Relaxed surfaces of YAuCu4 (F-43m)

Miller indices refer to the conventional cell with roughly a = 7.1 Å. A slab's termination, or an adsorbate's site, needn't be the most stable one. Unless it was free, the lattice is the bulk crystal's, which may come from another functional.

A (111) slab (4 Au, 16 Cu and 4 Y atoms), relaxed in r2SCAN with the first 8 atoms held:
24
Lattice="4.9978 0 0 -2.4989 4.3282 0 0 0 30.0888" pbc="T T F"
Au 0 0 13.257
Cu 2.499 1.443 13.756
Y 0 2.885 14.277
Cu 1.24 0.716 15.811
Cu 3.757 0.716 15.811
Cu 2.499 2.896 15.811
Au 0 2.885 17.338
Cu 0 0 17.837
Cu 0 1.428 7.74
Cu -1.263 3.614 7.74
Cu 1.263 3.614 7.74
Au 2.499 1.443 8.987
Cu 0 2.885 9.703
Y 0 0 10.217
Cu 2.499 0.012 11.739
Cu 1.259 2.158 11.739
Cu 3.738 2.158 11.739
Y 2.499 1.443 18.35
Cu 0 1.447 19.886
Cu -1.246 3.605 19.886
Cu 1.246 3.605 19.886
Au 2.499 1.443 21.424
Cu 0 2.885 21.86
Y 0 0 22.377

A (111) slab (4 Au, 16 Cu and 4 Y atoms), relaxed in r2SCAN with the first 8 atoms held:
24
Lattice="4.9978 0 0 -2.4989 4.3282 0 0 0 30.0962" pbc="T T F"
Cu 2.499 1.443 12.23
Y 0 2.885 12.751
Cu 1.24 0.716 14.285
Cu 3.757 0.716 14.285
Cu 2.499 2.896 14.285
Au 0 2.885 15.811
Cu 0 0 16.31
Y 2.499 1.443 16.832
Au 2.499 1.443 7.893
Cu 0 2.885 8.143
Y 0 0 8.609
Cu -1.248 2.165 10.219
Cu 1.248 2.165 10.219
Cu 0 4.326 10.219
Au 0 0 11.64
Cu 0 1.453 18.369
Cu -1.24 3.602 18.369
Cu 1.24 3.602 18.369
Au 2.499 1.443 19.83
Cu 0 2.885 20.397
Y 0 0 20.885
Cu 2.499 0.011 22.413
Cu 1.259 2.159 22.413
Cu 3.739 2.159 22.413

A (100) slab (8 Au, 32 Cu and 8 Y atoms), relaxed in r2SCAN with the first 20 atoms held:
48
Lattice="4.9978 0 0 0 9.9956 0 0 0 29.4359" pbc="T T F"
Au 2.499 0 12.074
Au 2.499 4.998 12.074
Cu 0 1.24 12.964
Cu 0 3.757 12.964
Cu 0 6.238 12.964
Cu 0 8.755 12.964
Y 2.499 2.499 13.841
Y 2.499 7.497 13.841
Cu 1.24 0 14.718
Cu 3.757 0 14.718
Cu 1.24 4.998 14.718
Cu 3.757 4.998 14.718
Au 0 2.499 15.608
Au 0 7.497 15.608
Cu 2.499 1.259 16.498
Cu 2.499 3.739 16.498
Cu 2.499 6.256 16.498
Cu 2.499 8.737 16.498
Y 0 0 17.375
Y 0 4.998 17.375
Cu 1.208 4.998 7.801
Cu 3.789 4.998 7.801
Au 0 2.66 8.75
Au 0 7.336 8.75
Cu 2.499 1.251 9.405
Cu 2.499 3.684 9.384
Cu 2.499 6.311 9.384
Cu 2.499 8.745 9.405
Y 0 0 10.249
Y 0 4.998 10.399
Cu 1.272 2.486 11.206
Cu 3.725 2.486 11.206
Cu 1.272 7.509 11.206
Cu 3.725 7.509 11.206
Cu 1.269 2.488 18.258
Cu 3.728 2.488 18.258
Cu 1.269 7.508 18.258
Cu 3.728 7.508 18.258
Au 2.499 0 19.123
Au 2.499 4.998 19.188
Cu 0 3.797 19.989
Cu 0 6.199 19.989
Cu 0 1.317 20.069
Cu 0 8.678 20.069
Y 2.499 2.538 20.873
Y 2.499 7.458 20.873
Cu 1.261 0 21.657
Cu 3.737 0 21.657

A (311) slab (5 Au, 20 Cu and 5 Y atoms), relaxed in r2SCAN with the first 11 atoms held:
30
Lattice="4.9978 0 0 -2.4989 8.2879 0 0 0 25.1581" pbc="T T F"
Cu 0 6.776 10.839
Cu 1.259 2.634 10.854
Cu 3.739 2.634 10.854
Au 2.499 5.274 11.115
Cu 2.499 0.764 11.912
Y 0 4.521 12.713
Cu 2.499 3.008 12.97
Cu -1.259 7.155 12.985
Cu 1.259 7.155 12.985
Au 0 1.507 13.246
Cu 2.499 5.285 14.043
Cu 0 0.055 7.867
Y 2.499 3.772 8.472
Cu -1.238 6.433 8.722
Cu 1.238 6.433 8.722
Cu 0 2.256 8.767
Au 2.499 0.726 8.969
Cu 0 4.536 9.694
Y 2.499 8.277 10.61
Y 2.499 0.712 14.758
Cu 1.24 3.402 15.087
Cu 3.758 3.402 15.087
Cu 2.499 7.485 15.113
Au 0 5.981 15.465
Cu 0 1.516 16.195
Y 2.499 5.268 16.982
Au 2.499 2.216 17.236
Cu 0 3.702 17.177
Cu -1.217 7.977 17.163
Cu 1.217 7.977 17.163

A (110) slab (5 Au, 20 Cu and 5 Y atoms), relaxed in r2SCAN with the first 12 atoms held:
30
Lattice="4.9978 0 0 0 7.068 0 0 0 26.5542" pbc="T T F"
Cu 0 2.657 11.407
Cu 2.499 6.191 11.389
Y 0 0 12.648
Au 2.499 1.767 12.648
Cu 1.24 4.411 12.648
Cu 3.757 4.411 12.648
Cu 0 2.657 13.888
Cu 2.499 6.191 13.906
Cu 1.259 0.877 15.147
Cu 3.739 0.877 15.147
Y 2.499 3.534 15.147
Au 0 5.301 15.147
Cu 1.263 4.322 7.723
Cu 3.735 4.322 7.723
Y 0 7.064 7.69
Au 2.499 1.821 7.905
Cu 2.499 6.202 8.813
Cu 0 2.598 8.861
Cu 1.248 0.846 10.164
Cu 3.749 0.846 10.164
Y 2.499 3.572 10.209
Au 0 5.36 10.156
Cu 0 2.676 16.4
Cu 2.499 6.16 16.376
Y 0 0.002 17.599
Au 2.499 1.802 17.712
Cu 1.268 4.378 17.719
Cu 3.73 4.378 17.719
Cu 0 2.597 18.782
Cu 2.499 6.288 18.767

A (211) slab (8 Au, 32 Cu and 8 Y atoms), relaxed in r2SCAN with the first 18 atoms held:
48
Lattice="4.9978 0 0 0 12.2421 0 0 0 26.1363" pbc="T T F"
Cu 1.24 10.708 11.273
Cu 3.757 10.708 11.273
Au 0 1.02 11.989
Cu 2.499 2.547 11.978
Y 0 4.081 11.989
Cu 0 8.683 11.989
Cu 1.259 6.627 12.715
Cu 3.739 6.627 12.715
Y 2.499 0 13.431
Cu 2.499 4.602 13.431
Au 2.499 9.182 13.431
Cu 0 10.708 13.421
Cu 1.24 2.547 14.158
Cu 3.757 2.547 14.158
Cu 0 0.521 14.874
Au 0 5.101 14.874
Cu 2.499 6.627 14.864
Y 0 8.161 14.874
Cu 0 2.522 7.725
Y 2.499 4.171 7.671
Au 2.499 1.214 7.913
Cu 2.499 8.692 7.876
Cu 1.231 6.681 8.396
Cu 3.767 6.681 8.396
Cu 0 4.637 9.001
Au 0 9.117 9.115
Cu 2.499 10.717 9.117
Y 0 12.19 9.056
Cu 1.246 2.586 9.87
Cu 3.752 2.586 9.87
Au 2.499 5.064 10.515
Cu 2.499 0.512 10.563
Cu 0 6.584 10.556
Y 2.499 8.142 10.576
Cu 1.265 10.726 15.585
Cu 3.733 10.726 15.585
Cu 0 2.521 16.291
Y 2.499 4.104 16.271
Au 2.499 0.981 16.391
Cu 2.499 8.657 16.412
Cu 1.235 6.67 17.092
Cu 3.763 6.67 17.092
Au 0 9.223 17.54
Cu 0 4.627 17.72
Cu 2.499 10.679 17.698
Y 0 0.001 17.761
Cu 1.276 2.607 18.365
Cu 3.722 2.607 18.365

A (331) slab (7 Au, 28 Cu and 7 Y atoms), relaxed in r2SCAN with the first 14 atoms held:
42
Lattice="4.9978 0 0 2.4989 10.8925 0 0 0 26.0528" pbc="T T F"
Au 2.499 2.866 11.511
Cu 2.499 7.461 11.722
Y 4.998 1.147 11.917
Cu 4.998 4.017 12.515
Cu 3.739 9.453 12.526
Cu 6.256 9.453 12.526
Au 4.998 6.879 13.133
Cu 2.499 0.582 13.343
Y 2.499 5.16 13.538
Cu 1.259 2.574 14.148
Cu 3.739 2.574 14.148
Cu 2.499 8.03 14.136
Au 0 0 14.754
Cu 4.998 4.595 14.965
Cu 4.997 2.949 7.771
Cu 3.772 8.207 7.835
Cu 6.223 8.207 7.835
Au 4.998 5.746 8.439
Cu 4.997 10.252 8.499
Y 2.498 4.033 8.682
Cu 1.249 1.37 9.197
Cu 3.748 1.371 9.198
Cu 2.499 6.826 9.313
Au 2.498 9.808 9.749
Cu 4.997 3.406 10.12
Y 4.997 8.046 10.351
Cu 2.499 0.038 10.882
Cu 1.252 5.411 10.936
Cu 3.746 5.411 10.935
Y 4.997 9.186 15.104
Cu 2.499 1.129 15.74
Cu 3.734 6.575 15.723
Cu 6.261 6.575 15.723
Au 2.499 4.041 16.462
Cu 2.499 8.606 16.63
Y 4.998 2.335 16.765
Cu 4.996 5.215 17.34
Cu 3.766 10.525 17.436
Cu 6.229 10.524 17.436
Au 4.997 7.974 17.744
Cu 2.499 1.747 18.025
Y 2.498 6.291 18.284

A (210) slab (7 Au, 28 Cu and 7 Y atoms), relaxed in r2SCAN with the first 16 atoms held:
42
Lattice="7.068 0 0 -3.534 7.9022 0 0 0 26.3746" pbc="T T F"
Au 1.767 0.79 11.209
Cu 0.877 3.553 11.595
Cu 2.657 7.498 11.607
Y 0 6.322 11.999
Cu 4.411 1.188 12.403
Cu 2.657 5.145 12.391
Au -1.767 3.951 12.789
Cu 2.657 2.757 13.187
Cu -2.657 6.714 13.176
Y 0 1.58 13.58
Cu 2.657 0.404 13.972
Cu 0.877 4.349 13.983
Au 1.767 7.112 14.37
Cu 4.411 1.973 14.756
Cu -0.877 5.918 14.768
Y 3.534 4.741 15.16
Cu 2.71 3.6 7.894
Au 5.197 2.45 8.34
Cu 2.714 1.23 8.536
Cu 4.451 5.11 8.53
Y 3.531 7.895 8.842
Cu 0.847 2.762 9.188
Cu -0.828 6.728 9.204
Au 1.75 5.537 9.655
Cu 4.453 0.331 9.987
Cu -0.787 4.375 9.965
Y 3.501 3.182 10.509
Cu -0.852 1.974 10.823
Cu -2.629 5.962 10.816
Cu -0.843 3.54 15.539
Cu -2.679 7.506 15.529
Au 1.763 2.371 16.01
Cu 0.881 5.125 16.313
Cu 6.149 1.162 16.41
Y 3.524 0.045 16.747
Cu 4.407 2.828 17.092
Cu 2.659 6.717 17.22
Au -1.779 5.548 17.465
Cu 0.865 0.324 17.818
Cu 2.709 4.354 17.866
Y -0.055 3.114 18.234
Cu 0.785 5.817 18.576
